Relaxed structures from a DFT study of the fcc Cu(110) / fcc Rh(110) junction

They can include metastable forms and reference structures, such as a clean host or a free molecule. Learned potentials proposed many of the starting structures, and made any amorphous part.

The stack (Cu72Rh64, net moment 9.9 μB), relaxed in r2SCAN under constraints:
136
Lattice="7.5932 0 0 0 10.7384 0 0 0 33" pbc="T T F"
Cu 0 0 6.5
Cu 4.218 1.193 6.5
Cu 0.844 2.386 6.5
Cu 5.062 3.579 6.5
Cu 1.687 4.773 6.5
Cu 5.906 5.966 6.5
Cu 2.531 7.159 6.5
Cu 6.749 8.352 6.5
Cu 3.375 9.545 6.5
Cu 2.109 0.597 7.763
Cu 6.328 1.79 7.763
Cu 2.953 2.983 7.763
Cu 7.171 4.176 7.763
Cu 3.797 5.369 7.763
Cu 0.422 6.562 7.763
Cu 4.64 7.755 7.763
Cu 1.266 8.949 7.763
Cu 5.484 10.142 7.763
Cu 0 0 9.026
Cu 4.218 1.193 9.026
Cu 0.844 2.386 9.026
Cu 5.062 3.579 9.026
Cu 1.687 4.773 9.026
Cu 5.906 5.966 9.026
Cu 2.531 7.159 9.026
Cu 6.749 8.352 9.026
Cu 3.375 9.545 9.026
Cu 0.421 6.541 10.218
Cu 4.64 7.756 10.187
Cu 1.266 8.97 10.218
Cu 2.124 0.618 10.314
Cu 7.157 4.155 10.314
Cu 3.776 5.342 10.327
Cu 5.505 10.169 10.327
Cu 6.297 1.824 10.358
Cu 2.984 2.949 10.359
Cu 5.871 5.925 11.471
Cu 2.506 7.154 11.479
Cu 6.774 8.358 11.479
Cu 3.409 9.588 11.47
Cu 0.001 0.065 11.58
Cu 0.844 2.388 11.608
Cu 1.686 4.709 11.581
Cu 4.289 1.174 11.741
Cu 4.994 3.599 11.74
Cu 4.64 7.756 12.545
Cu 0.408 6.452 12.624
Cu 1.28 9.061 12.622
Cu 2.126 0.709 12.868
Cu 7.154 4.068 12.87
Cu 6.419 1.75 13.011
Cu 2.865 3.024 13.011
Cu 3.542 5.428 13.058
Cu 5.74 10.084 13.061
Cu 5.8 5.775 13.855
Cu 2.286 7.423 13.915
Cu 6.998 8.092 13.915
Cu 3.479 9.742 13.853
Cu 4.433 1.202 14.308
Cu 0.845 2.388 14.326
Cu 4.852 3.574 14.307
Cu 1.238 5.028 14.375
Cu 0.455 10.485 14.376
Cu 4.644 7.763 14.797
Cu 2.493 0.902 15.563
Cu 6.529 1.17 15.605
Cu 2.757 3.606 15.605
Cu 6.792 3.874 15.563
Cu 2.843 6.269 15.822
Cu 6.633 6.534 15.844
Cu 2.653 8.98 15.845
Cu 6.446 9.245 15.824
Rh 4.643 2.388 16.848
Rh 0.847 2.388 16.947
Rh 4.729 5.033 16.879
Rh 4.557 10.481 16.878
Rh 0.894 5.091 16.986
Rh 0.847 7.757 17.007
Rh 0.799 10.424 16.987
Rh 4.643 7.757 17.145
Rh 6.523 1.047 18.251
Rh 2.732 1.061 18.251
Rh 2.764 3.729 18.251
Rh 6.555 3.715 18.251
Rh 2.757 6.411 18.347
Rh 6.53 9.103 18.347
Rh 6.544 6.396 18.351
Rh 2.742 9.119 18.351
Rh 0.847 2.388 19.622
Rh 4.643 2.388 19.599
Rh 0.851 5.056 19.648
Rh 4.647 5.055 19.614
Rh 0.842 10.458 19.648
Rh 4.64 10.46 19.614
Rh 0.847 7.757 19.652
Rh 4.643 7.757 19.723
Rh 2.748 1.053 20.991
Rh 6.539 1.053 20.992
Rh 2.749 3.723 20.992
Rh 6.539 3.723 20.991
Rh 2.742 6.408 21.02
Rh 6.545 6.407 21.023
Rh 2.742 9.107 21.023
Rh 6.546 9.106 21.02
Rh 0.847 2.388 22.302
Rh 4.644 2.388 22.293
Rh 0.847 5.063 22.308
Rh 4.643 5.063 22.297
Rh 0.847 7.757 22.311
Rh 4.644 7.757 22.334
Rh 0.847 10.451 22.308
Rh 4.644 10.451 22.297
Rh 2.746 1.046 23.665
Rh 6.542 1.046 23.665
Rh 2.746 3.73 23.665
Rh 6.542 3.73 23.665
Rh 2.746 6.415 23.665
Rh 6.542 6.415 23.665
Rh 2.746 9.099 23.665
Rh 6.542 9.099 23.665
Rh 0.847 2.388 25.009
Rh 4.644 2.388 25.009
Rh 0.847 5.072 25.009
Rh 4.644 5.072 25.009
Rh 0.847 7.757 25.009
Rh 4.644 7.757 25.009
Rh 0.847 10.442 25.009
Rh 4.644 10.442 25.009
Rh 2.746 1.046 26.354
Rh 6.542 1.046 26.354
Rh 2.746 3.73 26.354
Rh 6.542 3.73 26.354
Rh 2.746 6.415 26.354
Rh 6.542 6.415 26.354
Rh 2.746 9.099 26.354
Rh 6.542 9.099 26.354

One of the parted halves (Cu72), relaxed in r2SCAN with the first 27 atoms held:
72
Lattice="7.5932 0 0 0 10.7384 0 0 0 33" pbc="T T F"
Cu 0 0 6.5
Cu 4.218 1.193 6.5
Cu 0.844 2.386 6.5
Cu 5.062 3.579 6.5
Cu 1.687 4.773 6.5
Cu 5.906 5.966 6.5
Cu 2.531 7.159 6.5
Cu 6.749 8.352 6.5
Cu 3.375 9.545 6.5
Cu 2.109 0.597 7.763
Cu 6.328 1.79 7.763
Cu 2.953 2.983 7.763
Cu 7.171 4.176 7.763
Cu 3.797 5.369 7.763
Cu 0.422 6.562 7.763
Cu 4.64 7.755 7.763
Cu 1.266 8.949 7.763
Cu 5.484 10.142 7.763
Cu 0 0 9.026
Cu 4.218 1.193 9.026
Cu 0.844 2.386 9.026
Cu 5.062 3.579 9.026
Cu 1.687 4.773 9.026
Cu 5.906 5.966 9.026
Cu 2.531 7.159 9.026
Cu 6.749 8.352 9.026
Cu 3.375 9.545 9.026
Cu 2.109 0.597 10.286
Cu 6.328 1.79 10.286
Cu 2.953 2.983 10.286
Cu 7.171 4.176 10.286
Cu 3.796 5.369 10.286
Cu 0.422 6.562 10.286
Cu 4.64 7.756 10.286
Cu 1.266 8.949 10.286
Cu 5.484 10.142 10.286
Cu 0 0 11.559
Cu 4.218 1.193 11.559
Cu 0.844 2.386 11.559
Cu 5.062 3.58 11.559
Cu 1.687 4.773 11.559
Cu 5.906 5.966 11.559
Cu 2.531 7.159 11.559
Cu 6.749 8.352 11.559
Cu 3.374 9.545 11.559
Cu 2.109 0.597 12.801
Cu 6.327 1.79 12.801
Cu 2.953 2.983 12.801
Cu 7.171 4.176 12.801
Cu 3.797 5.369 12.801
Cu 0.422 6.562 12.801
Cu 4.64 7.756 12.801
Cu 1.265 8.949 12.801
Cu 5.484 10.142 12.801
Cu 0 0 14.124
Cu 4.218 1.193 14.125
Cu 0.844 2.387 14.125
Cu 5.062 3.58 14.125
Cu 1.687 4.773 14.125
Cu 5.905 5.966 14.125
Cu 2.531 7.159 14.125
Cu 6.749 8.352 14.125
Cu 3.374 9.546 14.125
Cu 2.109 0.597 15.256
Cu 6.328 1.79 15.256
Cu 2.953 2.983 15.256
Cu 7.171 4.176 15.256
Cu 3.796 5.37 15.256
Cu 0.421 6.563 15.256
Cu 4.64 7.756 15.256
Cu 1.265 8.949 15.256
Cu 5.484 10.142 15.256

One of the parted halves (Rh64), relaxed in r2SCAN with the first 24 atoms held:
64
Lattice="7.5932 0 0 0 10.7384 0 0 0 33" pbc="T T F"
Rh 2.746 1.046 23.665
Rh 6.542 1.046 23.665
Rh 2.746 3.73 23.665
Rh 6.542 3.73 23.665
Rh 2.746 6.415 23.665
Rh 6.542 6.415 23.665
Rh 2.746 9.099 23.665
Rh 6.542 9.099 23.665
Rh 0.847 2.388 25.009
Rh 4.644 2.388 25.009
Rh 0.847 5.072 25.009
Rh 4.644 5.072 25.009
Rh 0.847 7.757 25.009
Rh 4.644 7.757 25.009
Rh 0.847 10.442 25.009
Rh 4.644 10.442 25.009
Rh 2.746 1.046 26.354
Rh 6.542 1.046 26.354
Rh 2.746 3.73 26.354
Rh 6.542 3.73 26.354
Rh 2.746 6.415 26.354
Rh 6.542 6.415 26.354
Rh 2.746 9.099 26.354
Rh 6.542 9.099 26.354
Rh 0.848 2.388 17.073
Rh 4.644 2.388 17.073
Rh 0.848 5.073 17.073
Rh 4.644 5.073 17.073
Rh 0.848 7.758 17.073
Rh 4.644 7.758 17.073
Rh 0.848 10.442 17.073
Rh 4.644 10.442 17.073
Rh 2.746 1.046 18.27
Rh 6.543 1.046 18.27
Rh 2.746 3.731 18.27
Rh 6.543 3.731 18.27
Rh 2.746 6.415 18.27
Rh 6.543 6.415 18.27
Rh 2.746 9.1 18.27
Rh 6.543 9.1 18.27
Rh 0.848 2.388 19.647
Rh 4.644 2.388 19.647
Rh 0.848 5.073 19.647
Rh 4.644 5.073 19.647
Rh 0.848 7.758 19.647
Rh 4.644 7.758 19.647
Rh 0.848 10.442 19.647
Rh 4.644 10.442 19.647
Rh 2.746 1.046 21.015
Rh 6.543 1.046 21.015
Rh 2.746 3.731 21.015
Rh 6.543 3.731 21.015
Rh 2.746 6.415 21.015
Rh 6.542 6.415 21.015
Rh 2.746 9.1 21.015
Rh 6.543 9.1 21.015
Rh 0.848 2.388 22.295
Rh 4.644 2.388 22.295
Rh 0.847 5.073 22.295
Rh 4.644 5.073 22.295
Rh 0.847 7.757 22.295
Rh 4.644 7.757 22.295
Rh 0.847 10.442 22.295
Rh 4.644 10.442 22.295

One of the parted halves (Rh64, net moment 0.8 μB), relaxed in r2SCAN with the first 24 atoms held:
64
Lattice="7.5932 0 0 0 10.7384 0 0 0 33" pbc="T T F"
Rh 2.746 1.046 23.665
Rh 6.542 1.046 23.665
Rh 2.746 3.73 23.665
Rh 6.542 3.73 23.665
Rh 2.746 6.415 23.665
Rh 6.542 6.415 23.665
Rh 2.746 9.099 23.665
Rh 6.542 9.099 23.665
Rh 0.847 2.388 25.009
Rh 4.644 2.388 25.009
Rh 0.847 5.072 25.009
Rh 4.644 5.072 25.009
Rh 0.847 7.757 25.009
Rh 4.644 7.757 25.009
Rh 0.847 10.442 25.009
Rh 4.644 10.442 25.009
Rh 2.746 1.046 26.354
Rh 6.542 1.046 26.354
Rh 2.746 3.73 26.354
Rh 6.542 3.73 26.354
Rh 2.746 6.415 26.354
Rh 6.542 6.415 26.354
Rh 2.746 9.099 26.354
Rh 6.542 9.099 26.354
Rh 0.847 2.388 17.062
Rh 4.644 2.388 17.062
Rh 0.847 5.072 17.062
Rh 4.644 5.072 17.062
Rh 0.847 7.757 17.062
Rh 4.644 7.757 17.062
Rh 0.847 10.441 17.062
Rh 4.644 10.441 17.062
Rh 2.746 1.045 18.258
Rh 6.542 1.045 18.258
Rh 2.746 3.73 18.258
Rh 6.542 3.73 18.258
Rh 2.746 6.414 18.258
Rh 6.542 6.414 18.258
Rh 2.746 9.099 18.258
Rh 6.542 9.099 18.258
Rh 0.847 2.388 19.651
Rh 4.644 2.388 19.651
Rh 0.847 5.072 19.651
Rh 4.644 5.072 19.651
Rh 0.847 7.757 19.651
Rh 4.644 7.757 19.651
Rh 0.847 10.441 19.651
Rh 4.644 10.441 19.651
Rh 2.746 1.045 21.011
Rh 6.542 1.045 21.011
Rh 2.746 3.73 21.011
Rh 6.542 3.73 21.011
Rh 2.746 6.415 21.011
Rh 6.542 6.415 21.011
Rh 2.746 9.099 21.011
Rh 6.542 9.099 21.011
Rh 0.847 2.388 22.296
Rh 4.644 2.388 22.296
Rh 0.847 5.072 22.296
Rh 4.644 5.072 22.296
Rh 0.847 7.757 22.296
Rh 4.644 7.757 22.296
Rh 0.847 10.442 22.296
Rh 4.644 10.442 22.296
